Relaxed structures from a DFT study of the gas-phase abstraction MoOCl3 + SiH3 → MoOCl2 + SiH3Cl

They can include metastable forms and fragments. Learned potentials proposed many of the starting structures.

The products' complex (3 Cl, 3 H, 1 Mo, 1 O and 1 Si atoms, triplet), relaxed in ωB97X-D3(BJ):
9
pbc="F F F"
Mo 0.017 -0.688 1.813
Cl 1.159 -1.821 0.153
Cl -1.983 -1.505 2.584
Cl -1.286 0.615 -0.038
O 0.958 0.074 2.924
Si 0.102 0.782 -1.625
H 1.412 1.073 -1.02
H -0.419 1.935 -2.389
H 0.04 -0.464 -2.402

The reactants' complex (3 Cl, 3 H, 1 Mo, 1 O and 1 Si atoms, triplet), relaxed in ωB97X-D3(BJ):
9
pbc="F F F"
Mo 1.26 0.724 -0.56
Cl 1.069 1.537 1.538
Cl 1.601 -1.499 -0.802
Cl -0.497 1.083 -1.949
O 2.472 1.419 -1.428
Si -1.22 -0.675 0.666
H -2.167 0.41 1.029
H -1.781 -1.59 -0.358
H -0.735 -1.41 1.864
